Relaxed surfaces of RuNaSc6I12 (R3)

Miller indices refer to the conventional cell with roughly a = 10.8 Å, c = 20.0 Å. A slab's termination, or an adsorbate's site, needn't be the most stable one. Unless it was free, the lattice is the bulk crystal's, which may come from another functional.

A (10-11) slab (24 I, 2 Na, 2 Ru and 12 Sc atoms), relaxed in r2SCAN+rVV10 with the first 22 atoms held:
40
Lattice="11.0248 0 0 0 14.9719 0 0 0 22.1176" pbc="T T F"
I 6.266 5.763 6.177
I 0.754 13.249 6.177
I 1.463 2.276 6.743
I 6.975 9.762 6.743
I 2.42 6.446 7.305
I 7.932 13.932 7.305
Sc 10.383 0.467 7.417
Sc 4.871 7.953 7.417
I 8.656 2.919 8.021
I 3.144 10.405 8.021
I 9.394 6.96 8.534
I 3.882 14.445 8.534
Sc 6.958 5.512 8.988
Sc 1.445 12.998 8.988
I 4.678 3.444 9.094
I 10.19 10.93 9.094
Sc 2.052 1.469 9.509
Sc 7.565 8.955 9.509
Ru 5.512 7.464 9.795
Ru 0 14.95 9.795
Sc 3.439 5.975 9.973
Sc 8.951 13.461 9.973
I 0.876 4.011 10.433
I 6.388 11.497 10.433
Sc 9.683 1.998 10.614
Sc 4.17 9.484 10.614
I 7.177 0.51 11.042
I 1.665 7.996 11.042
I 7.945 4.614 11.693
I 2.432 12.1 11.693
Na 5.499 2.793 12.062
Sc 6.111 7.027 12.148
Na 11.011 10.279 12.062
Sc 0.599 14.513 12.148
I 3.074 1.008 12.326
I 8.586 8.494 12.326
I 3.958 5.247 12.909
I 9.471 12.733 12.909
I 10.276 1.713 13.468
I 4.764 9.199 13.468

A (10-11) slab with CO added as an adsorbate (1 C, 24 I, 2 Na, 1 O, 2 Ru and 12 Sc atoms), relaxed in r2SCAN+rVV10 with the first 22 atoms held:
42
Lattice="11.0248 0 0 0 14.9719 0 0 0 22.1176" pbc="T T F"
I 10.273 1.717 6.16
I 4.76 9.203 6.16
I 3.957 5.242 6.714
I 9.469 12.728 6.714
I 3.067 1.018 7.292
I 8.579 8.504 7.292
Sc 6.11 7.024 7.471
Sc 0.597 14.51 7.471
Na 5.506 2.785 7.561
Na 11.018 10.271 7.561
I 7.947 4.612 7.927
I 2.435 12.098 7.927
I 7.174 0.49 8.593
I 1.662 7.976 8.593
Sc 9.674 1.985 9.009
Sc 4.162 9.471 9.009
I 0.868 4.016 9.261
I 6.381 11.502 9.261
Sc 3.439 5.975 9.645
Sc 8.951 13.461 9.645
Ru 5.512 7.464 9.823
Ru 0 14.95 9.823
Sc 2.063 1.485 10.142
Sc 7.57 8.964 10.139
I 4.683 3.432 10.492
I 10.199 10.922 10.489
Sc 6.939 5.501 10.696
Sc 1.431 12.983 10.695
I 9.4 6.928 11.023
I 3.888 14.416 11.023
I 8.652 2.92 11.602
I 3.134 10.414 11.599
Sc 10.377 0.468 12.189
Sc 4.85 7.965 12.239
I 2.399 6.411 12.298
I 7.933 13.923 12.313
I 1.469 2.266 12.893
I 7.014 9.765 12.885
I 6.262 5.749 13.483
I 0.74 13.256 13.478
C 4.182 8.47 14.492
O 3.882 8.69 15.554

A (10-11) slab with CO added as an adsorbate (1 C, 24 I, 2 Na, 1 O, 2 Ru and 12 Sc atoms), relaxed in r2SCAN+rVV10 with the first 22 atoms held:
42
Lattice="11.0248 0 0 0 14.9719 0 0 0 22.1176" pbc="T T F"
I 6.266 5.763 6.177
I 0.754 13.249 6.177
I 1.463 2.276 6.743
I 6.975 9.762 6.743
I 2.42 6.446 7.305
I 7.932 13.932 7.305
Sc 10.383 0.467 7.417
Sc 4.871 7.953 7.417
I 8.656 2.919 8.021
I 3.144 10.405 8.021
I 9.394 6.96 8.534
I 3.882 14.445 8.534
Sc 6.958 5.512 8.988
Sc 1.445 12.998 8.988
I 4.678 3.444 9.094
I 10.19 10.93 9.094
Sc 2.052 1.469 9.509
Sc 7.565 8.955 9.509
Ru 5.512 7.464 9.795
Ru 0 14.95 9.795
Sc 3.439 5.975 9.973
Sc 8.951 13.461 9.973
I 0.868 4.01 10.423
I 6.387 11.498 10.431
Sc 9.682 1.997 10.613
Sc 4.176 9.477 10.611
I 7.176 0.509 11.043
I 1.664 8 11.037
I 7.95 4.604 11.684
I 2.439 12.11 11.693
Na 5.494 2.794 12.05
Na 0.005 10.294 12.06
Sc 0.599 14.514 12.149
Sc 6.123 7.013 12.205
I 3.071 1.013 12.329
I 8.603 8.52 12.3
I 3.912 5.231 12.887
I 9.471 12.735 12.911
I 10.275 1.714 13.469
I 4.74 9.226 13.469
C 6.729 6.569 14.483
O 6.999 6.385 15.561

A (10-11) slab with CO added as an adsorbate (1 C, 24 I, 2 Na, 1 O, 2 Ru and 12 Sc atoms), relaxed in r2SCAN+rVV10 with the first 22 atoms held:
42
Lattice="11.0248 0 0 0 14.9719 0 0 0 22.1176" pbc="T T F"
I 6.266 5.763 6.177
I 0.754 13.249 6.177
I 1.463 2.276 6.743
I 6.975 9.762 6.743
I 2.42 6.446 7.305
I 7.932 13.932 7.305
Sc 10.383 0.467 7.417
Sc 4.871 7.953 7.417
I 8.656 2.919 8.021
I 3.144 10.405 8.021
I 9.394 6.96 8.534
I 3.882 14.445 8.534
Sc 6.958 5.512 8.988
Sc 1.445 12.998 8.988
I 4.678 3.444 9.094
I 10.19 10.93 9.094
Sc 2.052 1.469 9.509
Sc 7.565 8.955 9.509
Ru 5.512 7.464 9.795
Ru 0 14.95 9.795
Sc 3.439 5.975 9.973
Sc 8.951 13.461 9.973
I 0.874 4.01 10.432
I 6.387 11.498 10.43
Sc 9.679 2 10.61
Sc 4.17 9.484 10.613
I 7.169 0.51 11.008
I 1.662 8 11.037
I 7.949 4.621 11.688
I 2.428 12.102 11.696
Na 5.514 2.8 12.115
Sc 6.11 7.026 12.148
Na 11.007 10.282 12.063
Sc 0.594 14.514 12.148
I 3.064 1.011 12.33
I 8.584 8.498 12.327
I 3.95 5.258 12.907
I 9.46 12.739 12.911
I 10.259 1.716 13.468
I 4.763 9.202 13.467
C 6.325 1.684 14.355
O 6.622 1.038 15.225

A (10-11) slab with CO added as an adsorbate (1 C, 24 I, 2 Na, 1 O, 2 Ru and 12 Sc atoms), relaxed in r2SCAN+rVV10 with the first 22 atoms held:
42
Lattice="11.0248 0 0 0 14.9719 0 0 0 22.1176" pbc="T T F"
I 6.266 5.763 6.177
I 0.754 13.249 6.177
I 1.463 2.276 6.743
I 6.975 9.762 6.743
I 2.42 6.446 7.305
I 7.932 13.932 7.305
Sc 10.383 0.467 7.417
Sc 4.871 7.953 7.417
I 8.656 2.919 8.021
I 3.144 10.405 8.021
I 9.394 6.96 8.534
I 3.882 14.445 8.534
Sc 6.958 5.512 8.988
Sc 1.445 12.998 8.988
I 4.678 3.444 9.094
I 10.19 10.93 9.094
Sc 2.052 1.469 9.509
Sc 7.565 8.955 9.509
Ru 5.512 7.464 9.795
Ru 0 14.95 9.795
Sc 3.439 5.975 9.973
Sc 8.951 13.461 9.973
I 0.877 4.011 10.431
I 6.391 11.499 10.431
Sc 9.682 1.999 10.61
Sc 4.171 9.483 10.615
I 7.176 0.511 11.023
I 1.664 7.998 11.039
I 7.946 4.618 11.69
I 2.428 12.102 11.693
Na 5.507 2.789 12.099
Sc 6.11 7.025 12.15
Na 11.008 10.28 12.062
Sc 0.6 14.508 12.147
I 3.067 1.011 12.329
I 8.586 8.494 12.329
I 3.954 5.254 12.913
I 9.467 12.737 12.914
I 10.275 1.715 13.467
I 4.764 9.201 13.468
O 6.335 2.137 14.33
C 6.889 1.665 15.194

A (10-11) slab with CO added as an adsorbate (1 C, 24 I, 2 Na, 1 O, 2 Ru and 12 Sc atoms, net moment 2 μB), relaxed in r2SCAN+rVV10 with the first 22 atoms held:
42
Lattice="11.0248 0 0 0 14.9719 0 0 0 22.1176" pbc="T T F"
I 6.266 5.763 6.177
I 0.754 13.249 6.177
I 1.463 2.276 6.743
I 6.975 9.762 6.743
I 2.42 6.446 7.305
I 7.932 13.932 7.305
Sc 10.383 0.467 7.417
Sc 4.871 7.953 7.417
I 8.656 2.919 8.021
I 3.144 10.405 8.021
I 9.394 6.96 8.534
I 3.882 14.445 8.534
Sc 6.958 5.512 8.988
Sc 1.445 12.998 8.988
I 4.678 3.444 9.094
I 10.19 10.93 9.094
Sc 2.052 1.469 9.509
Sc 7.565 8.955 9.509
Ru 5.512 7.464 9.795
Ru 0 14.95 9.795
Sc 3.439 5.975 9.973
Sc 8.951 13.461 9.973
I 0.872 4.014 10.42
I 6.421 11.55 10.429
Sc 9.69 1.996 10.6
Sc 4.026 9.767 10.645
I 7.18 0.525 11.035
I 1.675 8.039 11.071
C 5.362 8.223 11.557
I 8 4.577 11.68
I 2.467 12.123 11.764
Na 5.487 2.793 12.086
Na 0.009 10.299 12.121
Sc 0.574 14.56 12.165
I 3.063 1.014 12.328
I 8.621 8.554 12.285
O 4.805 9.045 12.371
Sc 6.427 6.734 12.816
I 3.923 5.254 12.872
I 9.479 12.756 12.915
I 10.262 1.748 13.464
I 6.695 6.813 15.491

A (10-11) slab (24 I, 2 Na, 2 Ru and 12 Sc atoms), relaxed in r2SCAN+rVV10 with the first 22 atoms held:
40
Lattice="11.0248 0 0 0 14.9719 0 0 0 22.1176" pbc="T T F"
I 10.273 1.717 6.16
I 4.76 9.203 6.16
I 3.957 5.242 6.714
I 9.469 12.728 6.714
I 3.067 1.018 7.292
I 8.579 8.504 7.292
Sc 6.11 7.024 7.471
Sc 0.597 14.51 7.471
Na 5.506 2.785 7.561
Na 11.018 10.271 7.561
I 7.947 4.612 7.927
I 2.435 12.098 7.927
I 7.174 0.49 8.593
I 1.662 7.976 8.593
Sc 9.674 1.985 9.009
Sc 4.162 9.471 9.009
I 0.868 4.016 9.261
I 6.381 11.502 9.261
Sc 3.439 5.975 9.645
Sc 8.951 13.461 9.645
Ru 5.512 7.464 9.823
Ru 0 14.95 9.823
Sc 2.062 1.484 10.144
Sc 7.574 8.968 10.14
I 4.684 3.434 10.494
I 10.196 10.921 10.493
Sc 6.947 5.498 10.693
Sc 1.434 12.982 10.697
I 9.402 6.932 11.027
I 3.89 14.418 11.025
I 8.653 2.921 11.604
I 3.139 10.407 11.603
Sc 10.378 0.467 12.19
Sc 4.864 7.953 12.193
I 2.42 6.438 12.314
I 7.932 13.923 12.313
I 1.469 2.269 12.893
I 6.979 9.754 12.891
I 6.254 5.771 13.476
I 0.742 13.257 13.477
